Relaxed structures from a DFT study of interstitial F in amorphous In-Ga-Zn oxide (In:Ga:Zn = 10:1:1)

They can include metastable forms and reference structures, such as a clean host or a free molecule. Learned potentials proposed many of the starting structures, and made any amorphous part.

A periodic cell (FGa6In60O105Zn6, charge -1), relaxed in r2SCAN:
178
Lattice="13.2396 0 0 0 13.2396 0 0 0 13.2396" pbc="T T T"
O 12.817 6.083 0.038
O 10.374 7.222 0.009
O 9.802 10.243 0.046
O 0.742 3.241 0.394
In 8.447 3.398 0.405
In 6.301 9.691 0.414
O 5.041 7.838 0.473
O 7.094 11.835 0.537
Zn 9.185 12.091 0.453
O 9.349 1.534 0.569
In 0.863 7.886 0.552
In 2.154 11.383 0.599
O 11.408 12.506 0.682
O 5.977 1.096 0.808
In 6.051 5.968 0.902
O 3.29 2.786 0.981
O 1.53 0.285 1.095
O 2.548 6.711 1.09
O 6.492 3.76 1.219
In 11.155 5.509 1.29
O 8.053 6.207 1.265
O 3.924 12.292 1.296
In 9.477 8.448 1.402
O 2.313 9.414 1.427
O 0.252 10.999 1.51
O 11.989 1.659 1.748
In 3.231 4.816 1.72
O 7.726 9.297 1.887
O 9.592 3.941 2.123
In 12.927 12.976 2.1
In 7.067 0.018 2.268
In 0.142 3.207 2.337
In 3.851 8.146 2.31
O 5.124 10.013 2.268
In 3.011 1.261 2.353
O 9.078 12.671 2.46
In 9.932 1.806 2.571
O 0.071 7.804 2.558
O 10.724 9.677 2.578
O 4.822 5.864 2.708
O 10.326 6.878 2.721
Ga 6.348 3.071 2.948
O 12.186 4.717 2.985
Ga 4.357 11.579 3.009
O 1.753 4.678 3.154
In 1.056 9.711 3.165
O 7.758 1.87 3.329
In 8.726 5.562 3.272
O 4.74 2.338 3.393
Zn 6.598 9.06 3.434
In 9.399 10.907 3.513
O 1.348 2.026 3.583
In 11.61 8.202 3.818
O 5.861 12.479 3.836
O 3.348 13.171 3.815
O 2.896 10.698 3.934
In 1.014 6.475 4.043
O 2.349 8.067 4.024
O 6.965 4.412 4.09
O 0.17 12.733 4.096
O 7.678 7.158 4.158
O 5.016 8.175 4.19
O 10.819 1.522 4.383
In 5.776 6.244 4.647
O 7.833 10.054 4.571
O 12.921 9.741 4.7
In 4.868 0.951 4.983
In 1.928 3.552 5.015
O 9.602 4.579 4.974
In 12.825 1.235 5.14
In 11.623 4.687 5.139
O 12.42 6.64 5.121
O 10.434 11.642 5.171
In 2.009 12.247 5.19
In 3.532 9.176 5.418
In 8.081 3.212 5.489
O 10.424 8.62 5.544
O 13.091 3.275 5.558
In 9.853 0.293 5.742
O 1.844 5.49 5.781
In 8.382 8.18 5.877
O 7.874 13.087 5.974
O 3.258 2.462 6.136
In 6.981 11.29 6.051
O 6.235 2.123 6.192
O 4.897 5.085 6.179
O 5.149 10.321 6.313
In 11.551 10.313 6.255
O 3.761 13.112 6.402
O 0.936 0.28 6.58
O 6.541 7.278 6.609
O 2.41 10.667 6.629
O 11.592 0.624 6.89
O 9.104 2.027 6.888
Zn 11.492 7.387 6.878
F 7.83 4.59 7.143
In 3.183 6.032 7.227
O 3.754 7.991 7.18
O 7.763 9.743 7.216
In 4.842 3.265 7.364
O 11.348 5.47 7.446
O 12.63 8.966 7.487
Zn 6.193 5.779 7.717
O 9.455 7.476 7.726
In 7.328 0.895 7.775
In 2.493 1.055 7.767
In 5.69 8.815 7.782
Zn 1.215 9.823 7.818
In 4.157 11.608 7.772
O 6.3 12.267 8.127
Ga 12.877 13.152 8.055
O 10.581 10.733 8.325
In 10.518 2.006 8.508
In 9.341 5.613 8.623
O 0.156 11.419 8.633
In 12.923 4.911 8.65
O 4.488 5.061 8.716
O 3.419 2.555 8.85
O 12.494 2.894 8.762
O 1.669 5.606 8.79
In 8.984 9.269 8.841
O 6.228 2.336 8.97
O 0.919 0.713 9.24
O 4.691 10.195 9.237
O 3.505 13.004 9.191
O 8.867 0.63 9.278
O 7.225 5.742 9.373
O 11.629 0.427 9.493
O 9.665 3.684 9.507
O 6.948 8.762 9.496
O 1.97 9.235 9.483
In 12.142 9.65 9.509
O 12.833 7.66 9.909
In 10.247 12.159 9.982
In 3.049 4.226 10.115
In 6.396 11.174 10.052
In 4.618 1.247 10.16
In 1.61 7.345 10.217
Ga 13.061 1.914 10.306
O 8.459 10.935 10.298
In 6.646 4.003 10.376
O 10.351 8.845 10.465
In 0.743 12.201 10.599
O 12.336 5.099 10.689
O 9.9 6.08 10.65
In 6.372 7.304 10.811
O 4.355 7.54 10.933
O 1.382 3.007 10.957
Ga 10.677 4.207 11.02
In 3.464 9.683 10.964
O 12.089 11.195 11.047
O 6.22 13.178 10.988
O 4.777 3.306 11.101
In 8.088 0.881 11.235
O 11.573 2.565 11.433
O 2.257 5.669 11.466
In 11.595 7.271 11.522
Zn 8.998 9.608 11.688
O 0.142 0.645 11.821
O 7.488 2.743 11.837
O 2.21 11.306 11.767
O 9.697 13.02 11.881
O 6.819 5.552 11.999
O 5.232 10.625 11.974
O 3.808 0.971 12.137
O 2.243 8.231 12.11
In 0.526 4.613 12.153
O 7.632 8.323 12.268
In 8.713 6.332 12.407
Ga 3.554 6.85 12.578
In 1.837 1.661 12.691
O 12.653 8.815 12.656
O 10.005 4.515 12.761
In 11.293 1.071 12.857
In 5.257 12.675 12.905
In 5.082 2.776 13.103
O 4.356 5.137 13.178
In 11.887 10.616 13.175

A periodic cell (FGa6In60O105Zn6, charge -1), relaxed in HSE06:
178
Lattice="13.2396 0 0 0 13.2396 0 0 0 13.2396" pbc="T T T"
O 12.801 6.088 0.027
O 10.342 7.228 0.016
O 9.81 10.245 0.05
O 0.775 3.269 0.39
In 8.443 3.41 0.41
In 6.273 9.674 0.407
Zn 9.166 12.08 0.447
O 5.027 7.828 0.494
O 7.074 11.804 0.536
O 9.36 1.553 0.587
In 0.861 7.889 0.563
In 2.144 11.377 0.582
O 11.438 12.525 0.667
O 5.988 1.072 0.766
In 6.037 5.954 0.901
O 3.304 2.803 1.012
O 1.55 0.308 1.098
O 2.546 6.725 1.105
O 6.478 3.723 1.206
O 8.037 6.096 1.247
In 11.139 5.514 1.277
O 3.915 12.247 1.257
In 9.493 8.478 1.405
O 2.296 9.422 1.434
O 0.263 11.026 1.516
O 12.002 1.671 1.745
In 3.231 4.835 1.731
O 7.669 9.156 1.835
O 9.588 3.936 2.123
In 12.949 13.003 2.086
In 7.073 0.017 2.242
In 0.149 3.22 2.317
In 3.841 8.171 2.308
O 5.119 10.008 2.272
In 2.99 1.298 2.383
O 9.061 12.629 2.442
In 9.942 1.839 2.575
O 0.08 7.813 2.573
O 10.691 9.674 2.62
O 4.841 5.826 2.715
O 10.316 6.878 2.708
Ga 6.36 3.061 2.947
O 12.166 4.697 2.947
Ga 4.348 11.583 2.982
O 1.75 4.706 3.162
In 1.051 9.724 3.169
O 7.762 1.849 3.296
In 8.725 5.552 3.265
O 4.762 2.316 3.405
Zn 6.598 9.064 3.431
O 1.351 2.068 3.576
In 9.424 10.938 3.56
In 11.609 8.187 3.815
O 5.853 12.495 3.787
O 3.351 13.174 3.793
O 2.894 10.71 3.937
O 2.352 8.097 4.029
O 6.981 4.388 4.097
In 1.041 6.503 4.054
O 0.199 12.772 4.081
O 7.689 7.119 4.192
O 5.013 8.159 4.177
O 10.82 1.459 4.364
In 5.777 6.236 4.645
O 7.842 10.061 4.556
O 12.898 9.741 4.684
O 9.622 4.545 4.947
In 4.91 0.918 4.957
In 1.903 3.573 5.022
In 12.818 1.23 5.148
In 11.63 4.69 5.091
O 12.432 6.624 5.099
O 10.432 11.637 5.227
In 2.028 12.266 5.187
In 3.551 9.191 5.411
In 8.084 3.23 5.514
O 13.072 3.272 5.531
O 10.43 8.586 5.552
In 9.855 0.299 5.763
O 1.867 5.507 5.777
In 8.387 8.151 5.892
O 7.884 13.075 5.988
In 7.022 11.27 6.075
O 6.228 2.119 6.198
O 3.207 2.502 6.172
O 4.92 5.088 6.192
O 5.173 10.331 6.311
In 11.546 10.277 6.255
O 3.773 13.139 6.381
O 0.94 0.276 6.584
O 6.538 7.288 6.618
O 2.429 10.685 6.627
O 11.599 0.633 6.892
O 9.103 2.025 6.891
Zn 11.508 7.375 6.883
F 7.875 4.615 7.139
O 3.769 7.987 7.149
In 3.186 6.04 7.233
O 7.789 9.725 7.206
In 4.82 3.261 7.356
O 11.37 5.486 7.468
O 12.63 8.976 7.499
Zn 6.203 5.775 7.713
O 9.448 7.469 7.745
In 4.182 11.633 7.75
In 7.319 0.902 7.775
In 2.49 1.065 7.764
In 5.684 8.819 7.774
Zn 1.236 9.847 7.839
O 6.318 12.268 8.123
Ga 12.878 13.154 8.064
O 10.566 10.727 8.344
In 10.52 2.006 8.519
In 12.922 4.885 8.657
O 4.458 5.058 8.706
In 9.357 5.624 8.653
O 0.152 11.419 8.653
O 12.499 2.878 8.768
O 1.647 5.615 8.784
In 8.972 9.259 8.85
O 3.417 2.555 8.862
O 6.216 2.337 8.969
O 0.917 0.706 9.245
O 4.701 10.22 9.224
O 3.534 13.031 9.152
O 8.856 0.638 9.274
O 7.221 5.713 9.374
O 11.611 0.412 9.486
O 9.714 3.699 9.501
O 6.937 8.737 9.47
O 2.024 9.183 9.458
In 12.113 9.66 9.506
O 12.83 7.715 9.973
In 6.388 11.188 10.05
In 10.225 12.16 9.984
In 3.049 4.225 10.114
In 4.61 1.257 10.163
In 1.59 7.338 10.226
Ga 13.074 1.92 10.317
O 8.439 10.929 10.297
In 6.636 3.998 10.392
O 10.335 8.847 10.467
In 0.714 12.206 10.612
O 12.348 5.096 10.686
O 9.905 6.08 10.675
In 6.371 7.3 10.799
In 3.465 9.67 10.947
O 1.383 3.015 10.963
Ga 10.693 4.211 11.034
O 4.369 7.562 10.959
O 12.075 11.193 11.049
O 6.21 13.181 10.987
O 4.781 3.304 11.119
In 8.071 0.887 11.216
O 11.578 2.557 11.442
O 2.257 5.668 11.45
In 11.58 7.298 11.55
Zn 8.987 9.602 11.695
O 0.155 0.652 11.819
O 7.545 2.758 11.811
O 2.179 11.284 11.753
O 9.668 13.031 11.879
O 6.81 5.561 11.986
O 5.223 10.62 11.962
O 3.796 0.98 12.133
O 2.231 8.221 12.11
In 0.533 4.631 12.151
O 7.623 8.308 12.241
In 8.697 6.328 12.414
Ga 3.554 6.862 12.587
In 1.835 1.668 12.695
O 12.623 8.821 12.724
O 10.011 4.517 12.77
In 11.267 1.082 12.864
In 5.252 12.66 12.897
In 5.062 2.753 13.117
O 4.338 5.155 13.187
In 11.888 10.64 13.169
